Relaxed surfaces of BiAlTeO6 (P-31c)

Miller indices refer to the conventional cell with roughly a = 5.1 Å, c = 10.0 Å. A slab's termination, or an adsorbate's site, needn't be the most stable one. Unless it was free, the lattice is the bulk crystal's, which may come from another functional.

A (0001) slab (8 Al, 8 Bi, 48 O and 8 Te atoms), relaxed in r2SCAN+rVV10:
72
Lattice="5.0694 0 0 0 8.7804 0 0 0 34.4257" pbc="T T F"
Bi 0.02 8.762 7.616
O 1.531 2.633 8.631
O 1.527 6.195 8.598
O 4.139 1.541 8.675
O 4.445 4.373 8.673
O 4.095 7.258 8.664
O 1.84 8.766 8.66
Al 0.02 2.971 9.68
Te 0.032 5.8 9.662
Al 2.487 7.284 9.745
Te 2.482 1.517 9.775
O 3.123 -0.001 10.742
O 3.49 6.053 10.72
O 0.899 1.643 10.834
O 3.511 2.767 10.751
O 0.693 4.376 10.798
O 0.926 7.13 10.807
Bi 2.532 4.438 12.203
Bi 0.003 8.739 12.237
O 1.889 0.009 13.644
O 4.122 1.637 13.656
O 1.614 2.764 13.654
O 4.439 4.405 13.672
O 1.564 6.028 13.662
O 4.114 7.111 13.663
Al 2.545 1.471 14.701
Te 0.012 2.93 14.708
Al 5.059 5.847 14.731
Te 2.524 7.315 14.724
O 3.17 0.013 15.76
O 0.973 1.641 15.763
O 3.487 2.736 15.775
O 0.643 4.402 15.787
O 3.478 6.022 15.785
O 0.924 7.14 15.773
Bi 5.068 0.023 17.219
Bi 2.536 4.367 17.206
O 4.126 7.148 18.641
O 1.891 8.769 18.638
O 4.117 1.654 18.651
O 1.562 2.749 18.662
O 4.434 4.377 18.666
O 1.611 6.03 18.653
Te 2.523 1.461 19.717
Al 5.059 2.919 19.724
Te 0.011 5.856 19.701
Al 2.545 7.323 19.694
O 0.921 1.626 20.772
O 3.482 2.754 20.77
O 0.646 4.382 20.782
O 3.49 6.059 20.762
O 0.97 7.142 20.764
O 3.165 8.765 20.754
Bi 2.532 4.432 22.189
Bi 0.003 8.732 22.222
O 1.841 0.015 23.628
O 1.636 2.747 23.592
O 1.608 6.041 23.619
O 4.093 1.623 23.675
O 4.481 4.391 23.683
O 4.114 7.118 23.706
Al 2.514 1.419 24.746
Te 0.053 2.874 24.651
Al 0.048 5.887 24.68
Te 2.502 7.371 24.764
O 3.159 0.017 25.753
O 1.003 1.757 25.795
O 3.465 2.849 25.751
O 0.695 4.405 25.766
O 3.509 5.912 25.762
O 1.008 6.975 25.828
Bi 2.514 4.408 26.81

A (0001) slab (4 Al, 4 Bi, 24 O and 4 Te atoms), relaxed in r2SCAN+rVV10 with the first 18 atoms held:
36
Lattice="5.0694 0 0 -2.5347 4.3902 0 0 0 32.9873" pbc="T T F"
O -0.938 1.648 12.221
O 1.576 2.754 12.221
O -0.639 4.378 12.221
Te 2.535 1.463 13.279
Al 0 2.927 13.279
O 0.938 1.648 14.336
O -1.576 2.754 14.336
O 0.639 4.378 14.336
Bi 0 0 15.774
O 1.896 0.012 17.213
O 4.111 1.636 17.213
O 1.597 2.742 17.213
Al 2.535 1.463 18.27
Te 0 2.927 18.27
O 3.173 0.012 19.328
O 0.958 1.636 19.328
O 3.472 2.742 19.328
Bi 0 0 20.766
O 1.848 0.036 7.585
O 4.114 1.582 7.585
O 1.642 2.771 7.585
Te 0 2.927 8.397
Al 2.535 1.463 8.451
O 0.937 1.626 9.652
O -1.595 2.766 9.652
O 0.658 4.388 9.652
Bi 0 0 10.706
O -0.899 1.684 22.224
O 1.525 2.77 22.224
O -0.627 4.326 22.224
Te 2.535 1.463 23.232
Al 0 2.927 23.324
O 0.694 1.59 24.482
O -1.505 2.995 24.482
O 0.811 4.196 24.482
Bi 0 0 25.572

A (10-12) slab (8 Al, 8 Bi, 48 O and 8 Te atoms), relaxed in r2SCAN+rVV10:
72
Lattice="5.0694 0 0 0 13.2948 0 0 0 26.5858" pbc="T T F"
O 1.515 6.865 7.358
O 3.935 13.293 7.376
O 0.463 9.429 7.542
O 3.106 2.618 7.572
O 4.058 6.138 7.956
Al 2.547 1.031 8.081
Te 0.034 7.717 8.095
O 1.556 12.659 8.068
Bi 4.795 3.598 8.177
Bi 2.561 10.477 8.353
O 0.834 1.64 8.623
O 3.403 8.361 8.79
Al 2.518 6.636 8.896
Te 5.004 13.229 8.897
O 1.955 4.865 9.241
O 4.408 11.425 9.347
O 3.435 0.813 9.699
O 0.94 7.509 9.741
O 4.263 3.707 10.36
O 1.741 10.405 10.388
O 3.286 6.408 10.641
O 0.688 13.024 10.655
Te 2.639 4.612 10.971
Al 0.101 11.263 11.051
O 1.712 2.94 11.343
O 4.268 9.581 11.399
Bi 2.539 0.759 11.753
Bi 5.057 7.345 11.823
O 1.086 5.247 11.925
O 3.633 11.911 11.949
Al 0.118 3.625 12.11
Te 2.654 10.278 12.165
O 4.448 1.934 12.554
O 3.657 4.589 12.591
O 1.916 8.57 12.594
O 1.084 11.246 12.619
O 1.451 0.847 13.967
O 0.618 3.522 13.992
O 3.947 7.504 13.994
O 3.156 10.158 14.032
Te 4.95 1.814 14.421
Al 2.416 8.468 14.475
O 3.971 0.182 14.636
O 1.449 6.846 14.661
Bi 2.547 4.747 14.763
Bi 5.065 11.333 14.832
O 3.336 2.511 15.187
O 0.823 9.153 15.243
Al 2.434 0.83 15.535
Te 4.965 7.481 15.614
O 4.318 5.684 15.945
O 1.847 12.363 15.931
O 0.794 1.687 16.198
O 3.341 8.386 16.225
O 1.595 4.583 16.845
O 4.169 11.279 16.886
O 3.196 0.668 17.239
O 0.58 7.227 17.345
Al 0.017 5.456 17.69
Te 2.6 12.159 17.689
O 4.201 3.731 17.796
O 1.701 10.452 17.963
Bi 5.043 1.616 18.233
Bi 2.809 8.494 18.409
Te 2.5 4.375 18.491
Al 5.057 11.062 18.505
O 0.979 12.728 18.518
O 3.546 5.954 18.63
O 2.072 2.663 19.043
O 4.498 9.474 19.014
O 1.02 5.227 19.228
O 3.669 12.094 19.21

A (10-10) slab (6 Al, 6 Bi, 36 O and 6 Te atoms), relaxed in r2SCAN+rVV10:
54
Lattice="5.0694 0 0 0 9.9828 0 0 0 29.094" pbc="T T F"
O 3.999 1.584 7.324
O 1.07 3.407 7.324
Al 2.535 2.496 7.663
O 1.542 1.304 8.585
Te 0 2.496 8.618
O 3.527 3.687 8.585
O 4.349 1.496 10.106
O 0.72 3.496 10.106
Bi 2.587 5.084 10.269
O 4.39 6.327 10.317
O 0.679 8.647 10.317
Bi 2.483 9.89 10.269
Al 0 2.496 11.5
Te 0 7.487 11.635
O 1.612 1.376 11.693
O 3.457 3.616 11.693
O 1.611 6.409 11.907
O 3.458 8.565 11.907
O 4.144 1.48 12.809
O 0.925 3.511 12.809
Te 2.535 2.496 13.01
O 4.123 6.476 13.016
O 0.946 8.498 13.016
Al 2.535 7.487 13.166
Bi 0 0 14.547
O 1.915 1.418 14.461
O 3.155 3.573 14.461
Bi 0 4.991 14.547
O 1.915 6.409 14.633
O 3.155 8.565 14.633
Al 2.535 2.496 15.928
O 4.123 1.485 16.078
O 0.946 3.507 16.078
Te 2.535 7.487 16.084
O 4.144 6.472 16.284
O 0.925 8.503 16.284
O 1.611 1.418 17.187
O 3.458 3.574 17.187
O 1.612 6.367 17.401
O 3.457 8.607 17.401
Te 0 2.496 17.459
Al 0 7.487 17.594
Bi 2.587 0.092 18.825
O 4.39 1.336 18.777
O 0.679 3.656 18.777
Bi 2.483 4.899 18.825
O 4.349 6.487 18.988
O 0.72 8.487 18.988
O 1.542 6.296 20.509
Te 0 7.487 20.476
O 3.527 8.678 20.509
Al 2.535 7.487 21.431
O 3.999 6.575 21.77
O 1.07 8.399 21.77

A (11-24) slab (12 Al, 12 Bi, 72 O and 12 Te atoms), relaxed in r2SCAN+rVV10:
108
Lattice="8.7804 0 0 0 14.2285 0 0 0 23.9623" pbc="T T F"
O 8.675 0.667 6.963
O 0.106 7.781 6.963
O 6.573 5.352 7.051
O 2.207 12.466 7.051
O 2.635 1.136 7.394
O 6.145 8.25 7.394
O 6.244 1.364 7.518
O 2.536 8.478 7.518
Te 7.389 6.877 7.642
Te 1.391 13.991 7.642
Bi 8.588 3.608 7.719
O 2.721 5.635 7.709
Bi 0.192 10.723 7.719
O 6.06 12.749 7.709
Al 1.547 6.923 7.839
Al 7.233 14.037 7.839
O 0.123 5.678 8.199
O 8.658 12.792 8.199
O 4.315 2.925 8.902
O 4.466 10.039 8.902
O 1.451 3.086 9.107
Bi 4.214 5.312 9.064
O 7.33 10.2 9.107
Bi 4.566 12.427 9.064
Al 2.91 1.665 9.168
Al 5.871 8.78 9.168
Te 5.84 1.801 9.286
O 7.154 3.304 9.264
Te 2.94 8.915 9.286
O 1.627 10.419 9.264
O 1.639 0.209 9.458
O 7.142 7.323 9.458
O 7.217 0.425 9.593
O 4.421 0.548 9.599
O 1.564 7.539 9.593
O 4.359 7.662 9.599
O 2.801 4.943 10.832
O 5.98 12.057 10.832
O 0.015 4.775 10.851
O 8.766 11.89 10.851
O 2.699 2.088 10.991
Te 1.456 3.531 11.035
O 6.082 9.202 10.991
Te 7.324 10.646 11.035
O 6.149 5.031 11.112
O 2.631 12.146 11.112
Bi 0.037 0.012 11.213
O 5.999 2.269 11.154
Al 7.332 3.619 11.194
Bi 8.743 7.126 11.213
O 2.781 9.383 11.154
Al 1.448 10.733 11.194
O 8.734 2.375 11.39
O 0.046 9.49 11.39
O 4.344 6.545 12.572
O 4.436 13.659 12.572
Bi 4.353 1.794 12.75
Bi 4.428 8.908 12.75
Al 2.942 5.302 12.768
O 1.609 6.652 12.808
Al 5.839 12.416 12.768
O 7.171 13.766 12.808
O 1.759 3.889 12.85
Te 5.846 5.389 12.927
O 7.021 11.003 12.85
Te 2.934 12.503 12.927
O 7.089 6.833 12.972
O 1.691 13.947 12.972
O 7.191 3.978 13.13
O 4.405 4.145 13.112
O 1.589 11.092 13.13
O 4.376 11.259 13.112
O 8.749 1.259 14.364
O 5.954 1.381 14.369
O 0.031 8.373 14.364
O 2.827 8.496 14.369
O 2.752 1.597 14.504
O 6.029 8.711 14.504
Te 7.331 0.006 14.676
O 2.763 5.616 14.698
Te 1.45 7.12 14.676
O 6.017 12.73 14.698
Al 1.48 0.141 14.794
Al 7.3 7.255 14.794
Bi 8.604 3.608 14.899
O 5.841 5.835 14.855
Bi 0.176 10.722 14.899
O 2.939 12.949 14.855
O 8.705 5.996 15.06
O 0.076 13.11 15.06
O 4.513 3.242 15.763
O 4.267 10.357 15.763
Al 5.937 1.998 16.123
Al 2.843 9.112 16.123
Bi 4.198 5.312 16.244
Bi 4.582 12.426 16.244
Te 2.999 2.044 16.321
O 7.111 3.286 16.253
Te 5.781 9.158 16.321
O 1.669 10.4 16.253
O 6.926 0.442 16.444
O 1.854 7.556 16.444
O 1.755 0.671 16.568
O 7.025 7.785 16.568
O 2.183 3.568 16.912
O 6.597 10.683 16.912
O 4.496 1.139 16.999
O 4.284 8.254 16.999
